Relaxed structures: Pm-3n V3Si(110) on Pm-3m NbIr3(110)

2 cells of V3Si(110) on 3 of NbIr3(110), with [1-10] along [1-11]; the film is strained by +1.9% and +1.9% in the plane and −1.5% along its normal. The learned potential PET-MAD placed the film on the substrate, for up to three pairs of terminations. DFT then relaxed up to 6 Å on each side of the interface, with the rest of the substrate held and the rest of the film rigid, and the same atoms of each slab alone.

The interface (45 Ir, 15 Nb, 16 Si and 48 V atoms), relaxed in r2SCAN+rVV10:
124
Lattice="3.8878 5.4981 0 -7.7755 5.4981 0 0 0 38.4" pbc="T T F"
Nb -3.886 2.751 6.537
Nb 0.002 2.751 6.537
Nb -3.886 8.249 6.537
Ir -3.887 5.492 6.551
Ir 0.001 5.492 6.551
Ir -3.887 10.99 6.551
Ir -1.944 1.382 7.699
Ir -1.944 4.11 7.698
Ir 1.944 4.11 7.698
Ir -5.832 6.88 7.699
Ir -1.944 6.88 7.699
Ir -1.944 9.608 7.698
Ir -0.001 2.746 9.131
Ir -3.889 8.244 9.131
Ir -0.001 8.244 9.131
Nb 0 0 9.152
Nb -3.888 5.498 9.152
Nb 0 5.498 9.152
Ir -1.944 1.375 10.524
Ir -1.943 4.119 10.526
Ir 1.945 4.119 10.526
Ir -5.831 6.873 10.524
Ir -1.944 6.873 10.524
Ir -1.943 9.617 10.526
Ir 0 0 11.902
Nb -3.888 2.749 11.902
Nb 0 2.749 11.902
Ir -3.888 5.498 11.902
Ir 0 5.498 11.902
Nb -3.888 8.247 11.902
Ir -1.944 1.375 13.276
Ir -5.832 4.124 13.276
Ir -1.944 4.124 13.276
Ir 1.944 4.124 13.276
Ir -5.832 6.873 13.276
Ir -1.944 6.873 13.276
Nb -3.895 5.493 14.637
Nb -3.885 10.992 14.644
Ir -3.885 2.747 14.657
Ir 0 2.746 14.651
Nb -0.002 5.5 14.698
Ir -3.891 8.249 14.662
Ir -1.946 4.126 16.032
Ir 1.947 4.123 15.987
Ir -5.827 6.861 16.026
Ir -1.966 6.864 15.979
Ir 1.954 6.864 16.026
Ir -1.951 9.62 16.019
Nb 0.003 2.748 17.318
Nb -3.881 2.756 17.345
Ir -7.744 5.482 17.403
Ir -3.912 5.508 17.386
Ir -0.019 5.49 17.399
Nb -3.898 8.231 17.499
Ir 1.883 4.167 18.703
Ir -1.974 6.864 18.709
Ir 1.941 6.793 18.837
Ir -1.907 9.59 18.848
Ir -1.906 4.182 18.892
Ir -5.873 6.864 18.933
V -3.937 5.378 19.933
V -0.203 2.622 20.037
V -3.843 10.701 19.959
V 0.173 7.974 20.072
V 0.345 5.23 20.681
V -3.56 7.986 20.704
V 2.133 3.609 21.002
V -1.721 6.408 21.028
V -6.191 6.493 21.523
V -1.285 1.137 21.636
V -2.296 3.776 21.583
V -5.18 3.936 21.562
Si -3.746 5.863 22.445
Si -3.717 10.002 22.439
Si 0.149 3.097 22.488
Si 0.19 7.246 22.481
V -1.292 5.152 23.201
V 1.632 5.162 23.181
V -5.173 7.905 23.187
V -2.266 7.932 23.153
V 0.163 1.03 24.048
V -1.78 2.409 24.046
V -3.729 3.812 24.049
V -5.661 5.162 24.03
V 0.659 3.789 24.883
V -3.229 6.541 24.873
V -0.317 6.551 24.876
V -4.193 9.291 24.87
Si -1.781 4.475 25.649
Si 2.106 5.85 25.648
Si -5.669 7.224 25.649
Si -1.781 8.6 25.648
V -3.237 2.421 26.447
V -0.327 2.409 26.445
V -7.124 5.17 26.447
V -4.215 5.158 26.445
V 2.109 3.788 27.259
V 0.163 5.165 27.258
V -1.779 6.537 27.259
V -3.725 7.914 27.258
V -1.286 1.051 28.108
V -5.174 3.8 28.108
V -2.274 3.779 28.107
V -6.162 6.528 28.107
Si 0.153 3.09 28.895
Si -3.735 5.839 28.895
Si 0.17 7.237 28.895
Si -3.717 9.986 28.895
V 1.56 5.081 29.638
V -1.238 5.249 29.639
V -2.328 7.83 29.638
V -5.126 7.998 29.639
V 0.165 1.04 30.49
V -1.781 2.416 30.493
V -3.723 3.789 30.49
V -5.669 5.165 30.493
V 0.608 3.728 31.382
V -3.28 6.477 31.382
V -0.279 6.603 31.38
V -4.166 9.352 31.38
Si -1.73 4.541 31.912
Si 2.062 5.785 31.911
Si -5.618 7.29 31.912
Si -1.826 8.534 31.911

The strained slab of Pm-3n V3Si(110) alone (16 Si and 48 V atoms), relaxed in r2SCAN+rVV10:
64
Lattice="3.8878 5.4981 0 -7.7755 5.4981 0 0 0 25.6" pbc="T T F"
V -0.241 2.537 6.885
V -4.129 5.286 6.885
V 0.515 7.73 6.885
V -3.373 10.479 6.885
V 2.078 3.761 7.739
V 0.134 5.135 7.739
V -1.81 6.51 7.739
V -3.754 7.884 7.739
V -1.275 1.08 8.239
V -2.343 3.692 8.239
V -5.162 3.829 8.239
V -6.231 6.441 8.239
Si 0.112 3.041 9.263
Si -3.776 5.79 9.263
Si 0.157 7.229 9.263
Si -3.731 9.978 9.263
V -1.318 5.143 9.967
V 1.587 5.126 9.966
V -5.205 7.892 9.967
V -2.301 7.875 9.967
V 0.135 1.011 10.84
V -1.809 2.386 10.84
V -3.753 3.76 10.84
V -5.697 5.135 10.84
V 0.618 3.757 11.655
V -3.269 6.506 11.655
V -0.348 6.513 11.655
V -4.236 9.262 11.655
Si -1.809 4.447 12.439
Si 2.078 5.822 12.438
Si -5.697 7.196 12.439
Si -1.81 8.572 12.438
V -3.265 2.393 13.238
V -0.355 2.381 13.235
V -7.153 5.142 13.238
V -4.243 5.13 13.235
V 2.081 3.76 14.049
V 0.135 5.137 14.048
V -1.807 6.509 14.049
V -3.753 7.886 14.048
V -1.315 1.023 14.898
V -5.202 3.772 14.898
V -2.302 3.751 14.898
V -6.19 6.5 14.898
Si 0.125 3.062 15.685
Si -3.763 5.811 15.685
Si 0.142 7.209 15.685
Si -3.746 9.959 15.685
V 1.532 5.053 16.428
V -1.266 5.221 16.429
V -2.356 7.802 16.428
V -5.154 7.97 16.429
V 0.137 1.012 17.28
V -1.81 2.388 17.283
V -3.751 3.761 17.28
V -5.697 5.137 17.283
V 0.58 3.7 18.172
V -3.308 6.449 18.172
V -0.307 6.575 18.171
V -4.195 9.324 18.171
Si -1.759 4.513 18.702
Si 2.034 5.757 18.701
Si -5.647 7.262 18.702
Si -1.854 8.507 18.701

The interface (45 Ir, 15 Nb, 16 Si and 48 V atoms), relaxed in r2SCAN+rVV10:
124
Lattice="3.8878 5.4981 0 -7.7755 5.4981 0 0 0 38.4" pbc="T T F"
Ir -5.828 4.139 6.5
Ir -1.94 4.139 6.5
Ir 1.948 4.139 6.5
Ir -5.83 6.86 6.501
Ir -1.942 6.86 6.501
Ir 1.946 6.86 6.501
Nb 0.002 0.004 7.657
Nb -3.886 5.502 7.657
Nb 0.002 5.502 7.657
Ir -3.885 2.75 7.779
Ir 0.003 2.75 7.779
Ir -3.885 8.248 7.779
Ir -5.833 4.126 9.133
Ir -1.945 4.126 9.133
Ir 1.943 4.126 9.133
Ir -5.83 6.866 9.132
Ir -1.943 6.866 9.132
Ir 1.945 6.866 9.132
Ir 0 0.001 10.502
Nb -3.887 2.751 10.467
Nb 0.001 2.751 10.467
Ir -3.888 5.499 10.502
Ir 0 5.499 10.502
Nb -3.887 8.249 10.467
Ir -1.944 1.375 11.863
Ir -5.832 4.124 11.863
Ir -1.944 4.124 11.863
Ir 1.944 4.124 11.863
Ir -5.832 6.873 11.863
Ir -1.944 6.873 11.863
Nb 0 0 13.238
Ir -3.888 2.749 13.238
Ir 0 2.749 13.238
Nb -3.888 5.498 13.238
Nb 0 5.498 13.238
Ir -3.888 8.247 13.238
Ir -1.949 1.378 14.61
Ir -1.944 4.119 14.623
Ir 1.948 4.12 14.607
Ir -5.833 6.881 14.621
Ir -1.935 6.882 14.613
Ir -1.948 9.617 14.605
Nb -0.004 2.747 15.961
Nb -3.885 2.753 16.028
Ir -3.884 5.497 15.963
Ir 0.006 5.5 15.98
Ir 3.879 5.497 15.986
Nb -3.887 8.242 16.02
Ir -1.934 4.113 17.417
Ir 1.966 4.147 17.389
Ir -5.853 6.887 17.375
Ir -1.9 6.87 17.39
Ir 1.92 6.856 17.392
Ir -1.976 9.637 17.384
Nb -3.902 5.514 18.576
Nb 0.015 0.069 18.724
Ir -0.007 2.752 18.732
Nb -0.007 5.432 18.693
Ir -3.885 8.221 18.837
Ir -3.887 2.853 19.003
V 2.059 3.85 20.036
V -2.052 9.449 20.024
V -1.908 6.676 20.101
V 1.774 6.853 20.062
V -1.862 3.946 20.649
V -5.72 6.646 20.674
V 0.042 2.417 21.053
V -3.85 5.123 21.082
V 3.394 5.229 21.563
V 0.548 5.314 21.595
V -0.444 7.882 21.606
V -3.351 8.023 21.596
Si -1.921 1.789 22.525
Si 1.994 3.185 22.486
Si -5.851 4.52 22.501
Si -1.893 5.914 22.515
V 0.523 1.089 23.235
V -3.377 3.837 23.228
V -0.451 3.872 23.234
V -4.349 6.611 23.223
V 1.978 5.22 24.105
V 0.042 6.588 24.077
V -1.912 7.969 24.1
V -3.854 9.336 24.072
V -1.399 2.474 24.918
V 1.494 2.476 24.898
V -5.298 5.21 24.909
V -2.389 5.212 24.921
Si 0.038 0.404 25.691
Si -3.85 3.153 25.691
Si 0.038 4.528 25.691
Si -3.85 7.277 25.691
V 2.47 3.848 26.49
V -1.418 6.597 26.49
V 1.492 6.585 26.488
V -2.396 9.334 26.488
V 0.04 2.466 27.302
V -1.906 3.843 27.301
V -3.848 5.215 27.302
V -5.793 6.592 27.301
V 3.433 5.206 28.15
V -0.455 7.955 28.15
V 0.532 5.227 28.15
V -3.355 7.976 28.15
Si -1.916 1.768 28.937
Si 1.989 3.166 28.938
Si -5.803 4.517 28.937
Si -1.898 5.915 28.938
V 0.581 1.178 29.681
V -0.508 3.759 29.68
V -3.307 3.927 29.681
V -4.396 6.508 29.68
V 1.984 5.216 30.533
V 0.038 6.592 30.535
V -1.904 7.965 30.533
V -3.85 9.341 30.535
V -1.461 2.406 31.424
V 1.54 2.532 31.423
V -5.348 5.155 31.424
V -2.347 5.281 31.423
Si 0.088 0.47 31.954
Si -3.799 3.219 31.954
Si -0.007 4.463 31.953
Si -3.894 7.212 31.953

The interface (45 Ir, 15 Nb, 16 Si and 48 V atoms), relaxed in r2SCAN+rVV10:
124
Lattice="3.8878 5.4981 0 -7.7755 5.4981 0 0 0 38.4" pbc="T T F"
Nb -3.886 2.751 6.523
Nb 0.002 2.751 6.523
Ir -3.887 5.492 6.537
Ir 0.001 5.492 6.537
Nb -3.886 8.249 6.523
Ir -3.887 10.99 6.537
Ir -1.944 1.382 7.686
Ir -1.944 4.11 7.684
Ir 1.944 4.11 7.684
Ir -5.832 6.88 7.686
Ir -1.944 6.88 7.686
Ir -1.944 9.608 7.684
Nb 0 0 9.138
Ir -0.001 2.746 9.117
Nb -3.888 5.498 9.138
Nb 0 5.498 9.138
Ir -3.889 8.244 9.117
Ir -0.001 8.244 9.117
Ir -1.944 1.375 10.51
Ir -1.943 4.119 10.512
Ir 1.945 4.119 10.512
Ir -5.831 6.873 10.51
Ir -1.944 6.873 10.51
Ir -1.943 9.617 10.512
Ir 0 0 11.888
Nb -3.888 2.749 11.888
Nb 0 2.749 11.888
Ir -3.888 5.498 11.888
Ir 0 5.498 11.888
Nb -3.888 8.247 11.888
Ir -1.944 1.375 13.262
Ir -5.832 4.124 13.262
Ir -1.944 4.124 13.262
Ir 1.944 4.124 13.262
Ir -5.832 6.873 13.262
Ir -1.944 6.873 13.262
Ir -0.001 2.748 14.634
Ir -3.887 2.75 14.634
Nb -7.763 5.491 14.653
Nb -3.9 5.505 14.653
Nb 0 5.498 14.666
Ir -3.888 8.247 14.654
Ir -1.953 4.14 16.007
Ir 1.947 4.108 15.978
Ir -5.833 6.878 16.037
Ir -1.948 6.888 15.978
Ir 1.953 6.856 16.007
Ir -1.943 9.616 16.037
Nb -3.856 2.734 17.325
Nb -0.032 2.763 17.324
Ir 0 5.498 17.314
Ir -3.882 5.52 17.364
Ir -3.894 10.973 17.364
Nb -3.888 8.247 17.539
Ir 1.886 4.138 18.662
Ir -1.887 6.857 18.662
Ir -1.88 1.379 18.815
Ir -2.007 4.118 18.814
Ir -5.705 4.167 18.819
Ir -5.96 6.829 18.819
Si -3.871 6.167 19.899
Si -3.906 10.323 19.899
Si 0.016 3.416 20.006
Si -0.017 7.575 20.007
V -5.273 8.209 20.718
V -2.503 8.282 20.718
V -1.471 5.465 20.792
V 1.47 5.527 20.791
V -1.944 2.747 21.45
V -5.832 5.496 21.437
V 0 1.361 21.453
V -3.889 4.133 21.453
V 0.498 4.143 22.345
V -3.39 6.85 22.324
V -0.5 6.848 22.345
V -4.387 9.64 22.325
Si -5.834 7.548 23.131
Si -1.943 8.941 23.131
Si -1.961 4.782 23.166
Si 1.959 6.209 23.166
V -0.482 2.742 23.891
V -3.408 2.751 23.891
V -7.276 5.508 23.892
V -4.389 5.484 23.892
V 1.945 4.116 24.765
V -0.001 5.496 24.769
V -1.947 6.875 24.765
V -3.888 8.245 24.774
V -1.454 1.376 25.58
V -5.342 4.125 25.58
V -2.435 4.117 25.581
V -6.323 6.866 25.581
Si -0.001 3.434 26.377
Si -3.889 6.183 26.377
Si -0.001 7.557 26.377
Si -3.889 10.306 26.377
V -1.452 5.506 27.139
V 1.45 5.486 27.138
V -2.438 8.235 27.138
V -5.34 8.255 27.139
V -0.001 1.371 27.962
V -1.944 2.746 27.962
V -3.889 4.12 27.962
V -5.832 5.495 27.962
V 0.478 4.108 28.846
V -3.41 6.857 28.846
V -0.479 6.881 28.845
V -4.367 9.63 28.845
Si -1.95 4.798 29.539
Si 1.947 6.19 29.538
Si -5.838 7.547 29.539
Si -1.941 8.939 29.538
V -0.546 2.662 30.52
V -3.343 2.832 30.52
V -4.434 5.411 30.52
V -7.231 5.58 30.52
V 1.939 4.119 31.076
V -0.002 5.494 31.079
V -1.948 6.868 31.076
V -3.889 8.243 31.079
V -1.54 1.254 31.912
V -5.427 4.003 31.912
V -2.343 4.231 31.913
V -6.23 6.98 31.913

The strained slab of Pm-3n V3Si(110) alone (16 Si and 48 V atoms), relaxed in r2SCAN+rVV10:
64
Lattice="3.8878 5.4981 0 -7.7755 5.4981 0 0 0 25.6" pbc="T T F"
Si 0.068 3.527 6.858
Si -3.819 6.276 6.858
Si -0.073 7.451 6.858
Si -3.961 10.2 6.858
V -1.511 5.418 7.421
V 1.506 5.561 7.421
V -5.398 8.167 7.421
V -2.382 8.31 7.421
V -0.003 1.366 8.24
V -1.947 2.741 8.241
V -3.891 4.115 8.24
V -5.835 5.49 8.241
V 0.539 4.196 9.159
V -0.547 6.784 9.159
V -3.349 6.945 9.159
V -4.435 9.533 9.159
Si -1.961 4.784 9.911
Si 1.954 6.196 9.91
Si -5.849 7.533 9.911
Si -1.934 8.945 9.91
V -0.501 2.724 10.688
V -3.394 2.757 10.688
V -7.281 5.506 10.688
V -4.389 5.473 10.688
V 1.94 4.115 11.541
V -0.003 5.49 11.54
V -1.947 6.864 11.541
V -3.891 8.239 11.54
V -1.457 1.371 12.369
V -5.345 4.12 12.369
V -2.437 4.111 12.37
V -6.325 6.86 12.37
Si -0.004 3.429 13.166
Si -3.892 6.178 13.166
Si -0.003 7.551 13.166
Si -3.891 10.3 13.166
V -1.454 5.5 13.927
V 1.447 5.48 13.926
V -5.342 8.249 13.927
V -2.44 8.229 13.926
V -0.003 1.365 14.751
V -1.947 2.74 14.75
V -3.891 4.114 14.751
V -5.835 5.489 14.75
V 0.475 4.103 15.634
V -3.413 6.852 15.634
V -0.482 6.875 15.633
V -4.369 9.624 15.633
Si -1.953 4.792 16.327
Si 1.944 6.184 16.327
Si -5.841 7.542 16.327
Si -1.944 8.933 16.327
V -0.549 2.656 17.309
V -3.346 2.826 17.308
V -4.437 5.405 17.309
V -7.233 5.575 17.308
V 1.937 4.113 17.865
V -0.004 5.488 17.868
V -1.951 6.862 17.865
V -3.892 8.237 17.868
V -1.542 1.248 18.701
V -5.43 3.997 18.701
V -2.345 4.226 18.702
V -6.233 6.975 18.702
